Relaxed point defects in SeAl2O6 (P42/mnm)

Each is one defect in a periodic cell, named by the atoms that it adds and removes. Nearby atoms may have rearranged, and its site needn't be the most stable one. Unless it was free, the lattice is the bulk crystal's, which may come from another functional.

Al in place of one Se atom (Al21O60Se9, charge -2, atomic moments summing to 0.9 μB), relaxed in r2SCAN:
90
Lattice="0 4.3522 8.4404 8.7044 -4.3522 0 4.3522 8.7044 0" pbc="T T T"
O 7.41 -1.274 0.002
Se 8.698 -0.011 0.004
O 5.648 1.287 -0.001
O 9.961 1.265 0.002
O 11.716 3.017 0.002
O 9.972 5.65 0.002
Al 6.583 -2.23 1.409
O 5.204 -0.843 1.36
O 9.534 -0.827 1.367
O 3.548 0.825 1.358
O 7.865 0.826 1.367
Al 2.168 2.157 1.362
Al 6.531 2.176 1.39
Al 10.889 2.193 1.369
O 5.197 3.524 1.359
O 9.512 3.527 1.362
O 3.526 5.178 1.362
O 7.855 5.193 1.359
O 12.197 5.209 1.416
Al 6.477 6.582 1.399
O 5.213 7.844 1.415
Al 4.367 -0.014 2.827
Al 8.705 0.001 2.842
O 3.014 3.003 2.843
Al 4.354 4.348 2.822
Al 8.696 4.366 2.83
Al 4.352 8.704 2.75
O 7.342 -1.322 2.888
O 1.355 1.349 2.859
O 5.703 1.345 2.858
O 10.047 1.348 2.856
O 7.362 3.008 2.859
O 5.718 5.672 2.879
O 10.022 5.718 2.888
O 7.389 7.337 2.878
O 2.999 7.351 2.872
O 3.47 0.878 4.203
O 7.822 0.896 4.224
Se 2.175 2.177 4.204
Se 6.536 2.172 4.22
O 0.893 3.469 4.217
O 5.244 3.464 4.207
O 9.587 3.474 4.221
O 3.473 5.23 4.218
O 7.817 5.239 4.232
O 12.167 5.234 4.221
Se 2.178 6.528 4.22
Se 6.524 6.531 4.219
Se 10.886 6.526 4.234
O 5.239 7.807 4.215
O 9.591 7.825 4.236
O 5.672 1.365 5.561
O 10.061 1.352 5.567
O 3.038 2.985 5.551
O 7.343 3.031 5.56
Al 4.365 4.338 5.609
Al 8.706 4.355 5.617
O 5.698 5.695 5.58
O 10.046 5.7 5.595
O 3.013 7.355 5.583
O 7.358 7.359 5.581
O 11.706 7.354 5.579
Al 4.356 8.703 5.596
Al 8.693 8.717 5.611
O 5.719 10.025 5.551
Al 8.708 -0.002 5.688
O 7.848 0.859 7.023
Al 6.583 2.122 7.04
O 0.864 3.494 7.022
Al 6.529 6.528 7.049
Al 6.478 10.933 7.029
O 5.205 3.51 7.079
O 9.535 3.525 7.077
O 3.549 5.176 7.076
O 7.863 5.179 7.08
Al 2.171 6.51 7.069
Al 10.892 6.546 7.076
O 5.195 7.877 7.071
O 9.512 7.879 7.08
O 3.527 9.53 7.071
O 7.856 9.546 7.078
O 3.089 3.053 8.437
Se 4.365 4.328 8.439
Al 0.002 4.351 8.439
O 1.345 5.686 8.436
O 3.099 7.438 8.436
O 7.411 7.416 8.439
Se 4.362 8.714 8.435
Se 8.696 8.727 8.44
O 5.651 9.977 8.436

Se in place of one O atom (Al20O59Se11, charge +2), loosely relaxed in r2SCAN:
90
Lattice="0 4.3522 8.4404 8.7044 -4.3522 0 4.3522 8.7044 0" pbc="T T T"
O 3.083 -1.281 0.015
O 1.265 1.345 0.013
O 11.808 3.055 0.02
Se 8.701 4.356 0.003
O 5.621 5.699 0.035
Al 6.483 -2.183 1.348
O 5.213 -0.803 1.336
O 9.559 -0.676 1.281
O 7.784 0.864 1.284
Al 2.331 2.338 1.297
O 5.207 3.578 1.332
O 3.483 5.162 1.338
O 3.495 0.841 1.373
Al 10.825 2.135 1.355
Al 6.489 2.219 1.37
O 9.539 3.532 1.353
O 12.181 5.149 1.387
O 7.862 5.179 1.357
Al 6.554 6.55 1.407
O 5.217 7.943 1.402
O 7.485 -1.441 2.802
Al 4.42 -0.026 2.788
Al 8.591 0.221 2.754
Al 8.679 4.328 2.814
Al 4.372 4.383 2.813
O 10.006 5.721 2.85
O 2.937 7.227 2.839
Al 4.151 8.426 2.838
O 5.666 1.38 2.851
O 9.978 1.357 2.852
O 3.174 2.961 2.855
O 7.356 2.994 2.855
O 5.671 5.763 2.867
O 7.404 7.36 2.869
Se 0.653 1.946 2.978
O 0.751 3.485 4.033
O 3.586 0.768 4.245
O 7.728 0.877 4.214
Se 10.824 2.121 4.23
Se 6.495 2.204 4.217
O 5.267 3.52 4.227
O 9.585 3.46 4.217
O 3.41 5.195 4.206
O 7.785 5.221 4.204
Se 6.56 6.54 4.215
O 9.685 7.82 4.195
O 5.268 7.918 4.187
Se 2.485 2.045 4.337
O 11.931 5.046 4.304
Se 10.794 6.434 4.269
O 9.993 1.277 5.548
Al 8.613 -0.021 5.597
O 5.669 1.371 5.578
O 3.086 3.004 5.613
O 7.351 2.995 5.568
Al 8.665 4.329 5.595
Al 4.384 4.419 5.61
O 9.941 5.732 5.614
O 5.669 5.776 5.559
O 3.005 7.278 5.558
O 11.73 7.277 5.558
O 7.396 7.354 5.565
Al 4.375 8.714 5.636
Al 8.789 8.645 5.656
O 5.751 10.059 5.676
Al 6.514 2.188 7.042
O 9.52 3.534 7.045
O 7.812 5.17 7.05
Al 2.14 6.52 7.021
Al 6.522 6.562 7.043
O 7.845 0.814 7.086
O 0.843 3.548 7.072
O 5.199 3.568 7.079
O 3.482 5.173 7.072
Al 10.891 6.532 7.064
O 5.213 7.918 7.083
O 9.584 7.889 7.104
O 7.884 9.521 7.086
O 3.526 9.554 7.074
Al 6.531 10.882 7.103
O 7.435 3.041 8.43
Se 0.013 4.366 8.431
Se 4.344 4.379 8.421
Se 8.668 4.383 8.377
O 5.582 5.692 8.424
O 9.947 5.688 8.391
O 3.11 7.443 8.351
O 7.43 7.421 8.425
Se 4.374 8.751 8.424
O 9.973 10.008 8.432

Se in place of one O atom (Al20O59Se11, charge +4), loosely relaxed in r2SCAN:
90
Lattice="0 4.3522 8.4404 8.7044 -4.3522 0 4.3522 8.7044 0" pbc="T T T"
O 9.534 -0.879 1.319
O 5.147 -0.745 1.335
O 3.398 0.849 1.324
O 7.851 0.776 1.321
O 9.565 3.528 1.345
O 5.214 3.63 1.306
O 7.863 5.13 1.334
O 3.487 5.179 1.347
Al 6.523 2.2 1.387
Al 10.818 2.153 1.432
O 12.152 5.286 1.432
Al 6.336 -2.144 1.458
Al 2.347 2.351 1.522
Al 6.71 6.503 1.499
O 5.281 7.748 1.606
Al 4.346 0.04 2.848
Al 8.661 -0.024 2.836
O 1.373 1.41 2.81
O 5.667 1.386 2.827
O 7.356 3.009 2.838
Al 8.686 4.338 2.841
Al 4.411 4.428 2.848
O 2.986 7.391 2.825
O 7.293 -1.309 2.851
O 10.032 1.325 2.858
O 3.077 3.093 2.923
O 5.769 5.683 2.889
O 9.998 5.698 2.893
O 7.446 7.347 2.918
Al 4.357 8.745 2.882
O 3.454 0.905 4.2
O 7.794 0.912 4.199
Se 2.203 2.199 4.221
Se 6.503 2.207 4.195
Se 10.879 2.203 4.18
O 9.58 3.444 4.209
O 0.898 3.471 4.198
O 5.263 3.511 4.213
O 7.802 5.23 4.245
O 3.473 5.31 4.206
O 12.193 5.309 4.215
Se 10.861 6.552 4.222
O 5.281 7.844 4.219
O 9.601 7.834 4.228
Se 6.552 6.536 4.252
Al 8.693 0.04 5.541
O 5.631 1.364 5.531
O 3.077 3.024 5.535
O 3.059 7.454 5.48
O 10.076 1.394 5.598
O 7.308 3.023 5.573
Al 8.672 4.321 5.584
Al 4.347 4.41 5.583
O 5.674 5.743 5.61
O 10.036 5.673 5.564
O 7.374 7.357 5.606
O 11.698 7.379 5.587
Al 8.699 8.688 5.595
Al 4.408 8.772 5.58
O 5.772 10.032 5.554
O 0.925 3.397 6.823
Al 2.346 6.702 6.885
O 7.796 0.931 6.995
Al 6.335 2.212 6.964
Al 10.823 6.504 6.978
Al 6.711 10.856 6.954
O 9.535 3.47 7.1
O 5.145 3.61 7.093
O 7.851 5.125 7.103
O 3.399 5.205 7.1
Al 6.526 6.552 7.052
O 9.571 7.883 7.09
O 5.216 7.98 7.121
O 3.492 9.531 7.077
O 7.864 9.482 7.1
Se 8.659 1.367 8.433
O 7.455 2.889 8.43
O 3.038 3.098 8.439
Se 4.311 4.428 8.435
Se 8.758 4.448 8.431
O 9.992 5.645 8.429
O 5.571 5.713 8.437
O 11.747 7.287 8.431
O 3.039 7.397 8.426
O 7.457 7.37 8.438
Se 4.283 8.694 8.433
Se 8.72 8.664 8.438
O 9.939 10.022 8.434
O 5.532 10.32 8.438
Se 4.673 12.095 8.435

Se in place of one O atom (Al20O59Se11, charge -2), loosely relaxed in r2SCAN:
90
Lattice="0 4.3522 8.4404 8.7044 -4.3522 0 4.3522 8.7044 0" pbc="T T T"
Se 1.692 0.881 0.007
O 3.067 3.144 0.003
O 5.611 5.565 0.004
O 7.328 7.197 0.011
Al 6.495 -2.169 1.407
O 9.544 -0.84 1.371
O 7.888 0.813 1.362
Al 10.818 2.113 1.409
Al 6.539 2.192 1.398
O 5.184 3.523 1.386
O 9.527 3.508 1.354
O 7.857 5.144 1.38
O 12.102 5.123 1.399
O 3.505 5.184 1.379
Al 6.498 6.511 1.384
O 4.975 7.662 1.434
O 5.269 -0.829 1.476
O 3.669 1.116 1.633
Al 2.345 2.358 1.574
Al 4.37 0.034 2.832
Al 8.689 -0.028 2.845
O 11.642 3.009 2.845
Al 8.703 4.346 2.819
Al 4.392 4.398 2.843
O 7.35 7.388 2.848
Al 4.338 8.702 2.816
O 7.374 -1.365 2.87
O 5.761 1.347 2.899
O 10.023 1.303 2.852
O 1.359 1.406 2.915
O 7.375 3.011 2.861
O 5.742 5.678 2.872
O 10.043 5.682 2.878
O 2.988 3.164 3.014
O 7.834 0.878 4.227
Se 6.544 2.178 4.222
Se 10.864 2.177 4.18
O 5.256 3.475 4.218
O 9.553 3.45 4.19
O 7.843 5.249 4.204
O 3.502 5.312 4.195
O 12.191 5.276 4.201
Se 6.559 6.549 4.204
Se 10.867 6.525 4.205
O 5.241 7.827 4.201
O 9.575 7.808 4.222
O 3.484 0.925 4.268
Se 2.181 2.193 4.286
O 0.857 3.464 4.263
O 2.971 7.514 5.439
O 10.056 1.39 5.549
O 5.766 5.717 5.53
Al 8.68 -0.01 5.627
O 5.702 1.339 5.554
O 2.977 3.044 5.627
O 7.395 2.981 5.564
Al 8.694 4.335 5.59
Al 4.376 4.389 5.611
O 10.032 5.661 5.55
O 11.65 7.345 5.555
O 7.383 7.381 5.567
Al 4.376 8.737 5.587
Al 8.719 8.711 5.614
O 5.722 10.019 5.599
O 3.676 5.469 6.813
Al 2.346 6.707 6.882
O 7.746 0.766 7.039
Al 6.495 2.181 7.024
O 5.274 3.527 6.963
Al 6.542 6.549 7.031
Al 10.821 6.467 7.003
O 5.18 7.873 7.048
O 4.969 12.011 7.016
O 9.547 3.516 7.065
O 7.89 5.17 7.067
O 9.532 7.863 7.073
O 3.501 9.534 7.05
O 7.863 9.502 7.064
Al 6.494 10.863 7.081
O 7.445 3.021 8.435
Se 8.697 4.326 8.437
Se 4.456 4.416 8.439
O 9.971 5.601 8.43
O 5.787 5.702 8.436
O 11.601 7.327 8.433
O 7.437 7.429 8.435
Se 12.824 8.531 8.439
Se 4.361 8.709 8.438
Se 8.689 8.712 8.437
O 9.964 10.004 8.439

Se in place of one O atom (Al20O59Se11, charge -4), loosely relaxed in r2SCAN:
90
Lattice="0 4.3522 8.4404 8.7044 -4.3522 0 4.3522 8.7044 0" pbc="T T T"
O 7.301 -1.463 -0.001
Se 4.452 0.077 0.003
Se 1.702 0.911 0.003
O 3.068 3.14 0.002
O 5.607 5.562 0.006
O 9.906 5.606 0
O 7.323 7.203 0.012
Al 6.471 -2.174 1.393
Al 10.826 2.114 1.389
Al 6.57 2.151 1.43
O 5.193 3.503 1.386
O 9.518 3.5 1.364
O 7.827 5.124 1.382
O 12.098 5.11 1.415
O 3.528 5.177 1.386
Al 6.498 6.509 1.382
O 5.012 7.687 1.429
O 5.228 -0.826 1.488
O 7.853 0.888 1.539
O 9.622 -0.857 1.565
O 3.658 1.127 1.635
Al 2.317 2.382 1.605
Al 4.356 0.047 2.842
Al 8.692 -0.017 2.844
Al 8.696 4.343 2.814
Al 4.406 4.382 2.847
O 2.96 7.361 2.823
O 7.347 7.392 2.839
Al 4.345 8.701 2.814
O 7.357 -1.368 2.879
O 10.049 1.316 2.859
O 1.388 1.366 2.948
O 5.713 1.376 2.939
O 7.339 3.048 2.897
O 5.737 5.68 2.862
O 10.034 5.682 2.869
O 3.031 3.126 3.055
Se 6.541 2.183 4.244
Se 10.872 2.175 4.157
O 5.255 3.491 4.242
O 9.561 3.453 4.163
O 3.509 5.301 4.176
O 7.844 5.264 4.181
O 12.202 5.271 4.196
Se 10.872 6.529 4.199
Se 6.558 6.551 4.195
O 5.246 7.831 4.183
O 9.569 7.817 4.224
O 3.481 0.923 4.286
O 7.83 0.875 4.253
Se 2.177 2.188 4.301
O 0.859 3.448 4.283
O 3.022 7.482 5.395
O 10.09 1.357 5.51
O 5.723 5.743 5.501
O 10.053 5.677 5.518
O 7.351 7.416 5.536
Al 8.689 -0.01 5.629
O 5.684 1.34 5.574
O 2.976 3.038 5.641
O 7.38 2.979 5.569
Al 8.7 4.342 5.588
Al 4.359 4.402 5.609
O 11.664 7.348 5.556
Al 4.388 8.725 5.581
Al 8.712 8.707 5.618
O 5.72 10.013 5.613
O 3.664 5.483 6.817
Al 2.318 6.737 6.846
O 9.63 3.508 6.871
O 7.862 5.25 6.891
O 7.741 0.751 7.027
Al 6.472 2.178 7.047
O 0.649 3.328 7.02
O 5.232 3.53 6.961
Al 6.572 6.508 7.007
Al 10.829 6.468 7.006
O 5.19 7.853 7.048
O 3.523 9.528 7.037
O 9.524 7.855 7.057
O 7.831 9.479 7.061
Al 6.493 10.86 7.088
Se 8.703 4.338 8.435
O 5.796 5.68 8.439
O 10.056 5.681 8.421
O 7.429 7.409 8.437
O 11.647 7.359 8.429
Se 12.85 8.576 8.439
Se 4.364 8.692 8.437
Se 8.669 8.684 8.437

Se in place of one O atom (Al20O59Se11, charge +3, atomic moments summing to 0.9 μB), loosely relaxed in r2SCAN:
90
Lattice="0 4.3522 8.4404 8.7044 -4.3522 0 4.3522 8.7044 0" pbc="T T T"
O 5.589 6.12 -0.001
O 9.533 -0.869 1.331
O 5.169 -0.736 1.343
O 7.852 0.785 1.317
O 3.424 0.862 1.339
O 9.563 3.524 1.341
O 7.857 5.139 1.332
Al 10.836 2.126 1.44
Al 6.51 2.21 1.399
O 5.185 3.52 1.405
O 3.439 5.165 1.438
O 12.146 5.289 1.426
Al 6.344 -2.136 1.454
Al 2.335 2.341 1.535
Al 6.713 6.535 1.494
O 5.291 7.802 1.619
Al 4.352 0.046 2.85
Al 8.659 -0.018 2.832
O 1.365 1.406 2.823
O 5.688 1.364 2.85
O 7.373 2.997 2.848
Al 8.69 4.336 2.838
Al 4.405 4.422 2.84
O 2.976 7.401 2.83
O 7.296 -1.306 2.851
O 10.004 1.344 2.87
O 3.062 3.075 2.944
O 5.768 5.694 2.878
O 9.996 5.707 2.884
O 7.456 7.353 2.915
Al 4.35 8.745 2.886
O 3.452 0.9 4.209
O 7.793 0.909 4.206
Se 2.193 2.196 4.23
Se 6.508 2.208 4.201
Se 10.872 2.203 4.176
O 0.89 3.477 4.198
O 5.265 3.507 4.214
O 9.579 3.458 4.213
O 7.802 5.227 4.231
O 3.469 5.304 4.211
O 12.186 5.307 4.21
Se 6.549 6.536 4.242
Se 10.861 6.557 4.218
O 5.281 7.847 4.219
O 9.603 7.842 4.225
Al 8.69 0.041 5.54
O 5.631 1.367 5.541
O 3.083 3.027 5.535
O 10.01 5.695 5.546
O 3.042 7.443 5.464
O 10.066 1.398 5.592
O 7.314 3.026 5.572
Al 8.668 4.332 5.583
Al 4.354 4.412 5.581
O 5.698 5.717 5.587
O 7.39 7.344 5.592
O 11.689 7.39 5.578
Al 8.7 8.687 5.597
Al 4.401 8.764 5.592
O 5.768 10.043 5.566
O 0.933 3.448 6.81
Al 2.337 6.694 6.877
O 7.789 0.933 6.999
Al 6.344 2.219 6.968
Al 10.842 6.479 6.969
Al 6.512 6.563 7.037
O 5.185 7.869 7.024
O 3.443 9.516 6.99
Al 6.717 10.89 6.96
O 9.534 3.481 7.089
O 5.168 3.618 7.087
O 7.853 5.133 7.105
O 3.426 5.218 7.089
O 9.57 7.879 7.091
O 7.857 9.492 7.098
Se 8.675 1.343 8.43
O 7.452 2.885 8.432
O 3.096 3.135 8.439
Se 4.333 4.44 8.436
Se 8.763 4.444 8.431
O 9.991 5.645 8.427
O 5.595 5.7 8.437
O 11.769 7.256 8.43
O 2.985 7.358 8.429
O 7.435 7.389 8.436
Se 4.258 8.626 8.435
Se 8.717 8.664 8.436
O 9.937 10.025 8.434
Se 4.701 12.049 8.435

Se in place of one O atom (Al20O59Se11, charge +1, atomic moments summing to 0.9 μB), loosely relaxed in r2SCAN:
90
Lattice="0 4.3522 8.4404 8.7044 -4.3522 0 4.3522 8.7044 0" pbc="T T T"
O 3.084 -1.29 0.023
Se 0.024 0.014 0.004
O 1.271 1.354 0.031
O 11.816 3.064 0.039
O 5.617 5.699 0.037
O 9.625 -0.613 1.236
Al 6.483 -2.183 1.341
O 5.215 -0.796 1.343
O 7.811 0.903 1.262
Al 2.319 2.345 1.305
O 9.53 3.523 1.343
O 5.21 3.576 1.331
O 3.487 5.162 1.332
O 7.848 5.167 1.346
O 3.491 0.837 1.379
Al 10.83 2.138 1.355
Al 6.493 2.226 1.365
O 12.189 5.145 1.391
Al 6.546 6.543 1.412
O 5.222 7.944 1.422
O 7.629 -1.373 2.587
Al 8.602 0.253 2.735
Al 4.409 -0.027 2.807
O 5.667 1.383 2.842
O 3.148 2.972 2.825
Al 8.7 4.346 2.804
Al 4.358 4.368 2.809
O 9.991 5.706 2.788
O 2.959 7.205 2.837
O 9.985 1.37 2.852
Se 0.515 2.016 2.918
O 7.358 3.002 2.853
O 5.676 5.741 2.868
O 7.4 7.35 2.865
Al 4.156 8.429 2.881
O 0.713 3.503 4.036
O 7.719 0.88 4.204
Se 10.833 2.117 4.235
Se 6.493 2.204 4.213
O 5.255 3.508 4.224
O 9.595 3.456 4.216
O 3.408 5.182 4.207
O 7.798 5.221 4.205
Se 6.561 6.531 4.218
O 9.617 7.843 4.215
O 5.297 7.887 4.2
O 3.576 0.786 4.253
Se 2.428 2.03 4.33
O 11.973 4.923 4.326
Se 10.771 6.429 4.314
O 9.986 1.276 5.549
Al 8.601 -0.027 5.607
O 5.673 1.378 5.582
O 3.056 2.997 5.607
O 7.353 2.998 5.563
Al 8.673 4.326 5.592
Al 4.37 4.397 5.611
O 5.673 5.748 5.563
O 3.019 7.236 5.578
O 7.39 7.346 5.574
Al 4.383 8.7 5.645
O 9.941 5.714 5.656
O 11.743 7.332 5.687
Al 8.778 8.655 5.651
O 5.725 10.041 5.703
Al 6.523 2.192 7.04
O 9.529 3.53 7.038
O 7.816 5.169 7.042
Al 2.137 6.507 7.03
Al 6.519 6.549 7.04
O 7.868 0.837 7.105
O 0.868 3.567 7.098
O 5.192 3.558 7.082
O 3.477 5.159 7.078
Al 10.904 6.549 7.076
O 5.213 7.901 7.088
O 9.574 7.901 7.107
O 3.52 9.535 7.089
O 7.879 9.529 7.083
Al 6.525 10.879 7.101
O 7.44 3.055 8.411
Se 4.342 4.372 8.43
Se 8.684 4.394 8.365
O 5.584 5.684 8.426
O 9.95 5.718 8.378
O 3.124 7.421 8.352
O 7.419 7.426 8.413
Se 4.372 8.742 8.424
Se 8.695 8.708 8.436
O 9.975 10.009 8.425

Se in place of one O atom (Al20O59Se11, charge -1, atomic moments summing to 0.9 μB), loosely relaxed in r2SCAN:
90
Lattice="0 4.3522 8.4404 8.7044 -4.3522 0 4.3522 8.7044 0" pbc="T T T"
O 3.028 -1.434 0.008
Se 4.456 0.062 0.001
Se 1.637 0.911 0.006
O 3.074 3.148 0.003
O 5.64 5.585 0.004
Al 6.504 -2.184 1.398
O 5.247 -0.822 1.416
O 9.539 -0.828 1.372
O 7.877 0.817 1.361
Al 10.812 2.112 1.411
Al 6.543 2.194 1.402
O 5.188 3.527 1.379
O 9.516 3.505 1.355
O 12.099 5.108 1.396
O 3.518 5.192 1.374
O 7.86 5.159 1.369
Al 6.509 6.525 1.389
O 4.983 7.663 1.422
O 3.683 1.058 1.539
Al 2.325 2.374 1.555
Al 4.373 0.023 2.836
Al 8.682 -0.023 2.844
Al 8.699 4.35 2.82
Al 4.398 4.401 2.844
O 2.944 7.352 2.849
O 7.355 7.39 2.845
Al 4.339 8.695 2.815
O 7.358 -1.358 2.859
O 5.746 1.349 2.892
O 10.025 1.301 2.858
O 1.376 1.398 2.899
O 7.371 3.011 2.867
O 5.742 5.684 2.872
O 10.033 5.693 2.869
O 3.019 3.131 2.992
O 3.487 0.924 4.248
O 7.829 0.881 4.232
Se 6.541 2.177 4.225
Se 10.864 2.174 4.185
O 5.261 3.477 4.226
O 9.558 3.451 4.198
O 3.5 5.297 4.211
O 7.834 5.253 4.207
O 12.191 5.27 4.197
Se 6.554 6.549 4.208
Se 10.867 6.523 4.203
O 5.247 7.828 4.199
O 9.577 7.811 4.217
Se 2.183 2.19 4.277
O 0.865 3.461 4.253
O 5.75 5.718 5.543
O 10.032 5.66 5.547
O 3.002 7.482 5.458
Al 8.683 -0.017 5.626
O 5.69 1.35 5.561
O 10.071 1.382 5.561
O 2.987 3.043 5.622
O 7.379 2.988 5.576
Al 8.687 4.339 5.593
Al 4.38 4.378 5.608
O 11.653 7.342 5.552
O 7.377 7.383 5.566
Al 4.382 8.74 5.588
Al 8.714 8.714 5.612
O 5.731 10.022 5.594
O 3.686 5.411 6.906
Al 2.326 6.726 6.899
O 7.744 0.752 7.042
Al 6.504 2.167 7.034
O 5.25 3.532 7.023
Al 10.816 6.466 7.001
Al 6.544 6.551 7.031
O 4.977 12.011 7.024
O 9.542 3.528 7.065
O 7.879 5.173 7.071
O 5.183 7.877 7.058
O 9.52 7.86 7.072
O 3.515 9.542 7.058
O 7.865 9.516 7.071
Al 6.505 10.876 7.074
O 7.445 3.02 8.436
Se 8.692 4.334 8.437
O 9.968 5.602 8.431
O 5.76 5.676 8.438
O 11.595 7.326 8.432
O 7.425 7.426 8.436
Se 12.816 8.523 8.439
Se 4.374 8.724 8.438
Se 8.688 8.707 8.437
O 9.966 9.997 8.438

Se in place of one O atom (Al20O59Se11, charge -3, atomic moments summing to 0.9 μB), loosely relaxed in r2SCAN:
90
Lattice="0 4.3522 8.4404 8.7044 -4.3522 0 4.3522 8.7044 0" pbc="T T T"
Se 4.45 0.071 0.002
Se 1.702 0.884 0.005
O 3.066 3.141 0.003
O 5.609 5.563 0.005
O 7.325 7.204 0.012
Al 6.483 -2.17 1.398
Al 10.823 2.114 1.397
Al 6.556 2.17 1.415
O 5.188 3.51 1.386
O 9.524 3.505 1.359
O 7.843 5.134 1.38
O 12.1 5.115 1.407
O 3.518 5.179 1.383
Al 6.498 6.51 1.383
O 4.996 7.677 1.428
O 9.587 -0.851 1.48
O 5.244 -0.826 1.479
O 7.867 0.856 1.459
O 3.663 1.122 1.634
Al 2.329 2.37 1.592
Al 4.362 0.041 2.837
Al 8.69 -0.023 2.846
Al 8.7 4.345 2.816
Al 4.399 4.389 2.845
O 2.95 7.361 2.833
O 7.347 7.391 2.843
Al 4.341 8.702 2.815
O 7.364 -1.366 2.875
O 10.037 1.31 2.856
O 1.374 1.385 2.933
O 5.737 1.36 2.921
O 7.358 3.029 2.88
O 5.74 5.679 2.866
O 10.038 5.683 2.873
O 3.007 3.147 3.037
O 7.832 0.877 4.239
Se 6.542 2.181 4.233
Se 10.868 2.175 4.167
O 5.254 3.482 4.231
O 9.558 3.452 4.177
O 3.507 5.308 4.185
O 7.844 5.257 4.193
O 12.197 5.275 4.198
Se 6.559 6.55 4.2
Se 10.869 6.527 4.201
O 5.243 7.829 4.192
O 9.572 7.812 4.223
O 3.482 0.924 4.278
Se 2.178 2.19 4.295
O 0.857 3.456 4.273
O 2.995 7.5 5.414
O 10.075 1.374 5.528
O 5.745 5.728 5.514
O 10.043 5.67 5.533
Al 8.684 -0.01 5.628
O 5.694 1.34 5.564
O 2.975 3.042 5.635
O 7.386 2.98 5.566
Al 8.697 4.339 5.587
Al 4.366 4.396 5.611
O 11.658 7.347 5.555
O 7.367 7.398 5.551
Al 4.382 8.731 5.584
Al 8.716 8.709 5.617
O 5.721 10.015 5.608
O 3.669 5.477 6.816
Al 2.331 6.723 6.862
O 7.743 0.758 7.032
Al 6.483 2.181 7.038
O 0.635 3.319 7.02
O 5.249 3.53 6.965
O 9.592 3.509 6.956
O 7.872 5.214 6.97
Al 6.558 6.527 7.018
Al 10.826 6.468 7.004
O 5.184 7.861 7.048
O 3.513 9.531 7.044
O 9.53 7.859 7.065
O 7.848 9.49 7.063
Al 6.495 10.861 7.086
O 7.366 2.944 8.437
Se 8.7 4.335 8.436
O 10.019 5.649 8.425
O 5.791 5.688 8.437
O 11.628 7.346 8.43
O 7.434 7.418 8.436
Se 12.842 8.558 8.438
Se 4.363 8.699 8.437
Se 8.68 8.697 8.437
O 9.933 9.981 8.44

Se in place of one Al atom (Al19O60Se11, charge +3), loosely relaxed in r2SCAN:
90
Lattice="0 4.3522 8.4404 8.7044 -4.3522 0 4.3522 8.7044 0" pbc="T T T"
O 3.03 -1.265 0.025
O 7.421 -1.314 0.011
O 1.256 1.258 0.002
Se 8.723 4.33 -0.001
Se 4.358 4.354 0.012
O 10.021 5.623 0.01
O 5.633 5.665 0.032
O 7.883 0.834 1.35
O 3.493 0.856 1.348
Al 10.878 2.146 1.349
O 9.569 3.497 1.346
Al 6.453 -2.111 1.389
O 5.147 -0.806 1.364
O 9.534 -0.835 1.359
Al 2.175 2.2 1.361
Al 6.53 2.175 1.39
O 5.176 3.519 1.36
O 3.522 5.183 1.367
O 7.912 5.158 1.365
O 12.227 5.175 1.426
Al 6.605 6.463 1.407
O 5.177 7.873 1.432
Al 8.702 0.012 2.809
Al 4.322 0.06 2.811
O 1.287 1.29 2.806
Al 4.356 4.339 2.828
Al 8.734 4.291 2.809
O 3.065 7.409 2.804
Se 4.355 8.701 2.839
O 7.33 -1.336 2.864
O 5.69 1.353 2.864
O 10.105 1.373 2.867
O 2.954 2.974 2.875
O 7.361 3.003 2.865
O 5.729 5.683 2.877
O 10.04 5.707 2.865
O 7.37 7.347 2.876
O 3.425 0.905 4.224
O 7.828 0.89 4.203
Se 6.523 2.179 4.215
O 0.882 3.446 4.203
O 9.632 3.441 4.217
O 5.223 3.465 4.221
O 7.873 5.198 4.22
O 12.22 5.191 4.165
O 3.471 5.256 4.215
Se 6.642 6.423 4.211
Se 10.771 6.628 4.196
O 5.186 7.867 4.169
O 9.542 7.855 4.216
Se 2.193 2.21 4.284
Se 2.164 6.492 4.272
O 5.703 5.722 5.548
O 10.074 5.68 5.533
O 11.71 7.335 5.535
O 7.342 7.366 5.547
Al 8.686 -0.003 5.572
O 5.694 1.348 5.57
O 10.054 1.324 5.592
O 3 3.027 5.602
O 7.358 3.001 5.571
Al 8.724 4.304 5.627
Al 4.366 4.358 5.619
O 3.015 7.357 5.578
Al 8.689 8.741 5.628
O 5.692 10.058 5.59
Al 4.356 8.706 5.664
Al 6.505 2.195 7.044
Al 10.872 6.514 7.025
O 7.86 0.829 7.06
O 0.825 3.507 7.06
O 5.168 3.528 7.093
O 9.538 3.5 7.091
O 3.516 5.194 7.08
O 7.881 5.171 7.071
Al 2.186 6.532 7.058
Al 6.537 6.529 7.055
O 5.197 7.883 7.091
O 9.543 7.87 7.066
O 7.88 9.538 7.101
O 3.53 9.55 7.088
Al 6.544 10.869 7.084
Se 8.697 -0.004 8.344
Se 8.701 4.348 8.437
Se 4.341 4.377 8.438
O 5.637 5.641 8.438
O 10.002 5.628 8.417
O 3.06 7.427 8.434
O 7.431 7.415 8.438
O 11.794 7.434 8.433
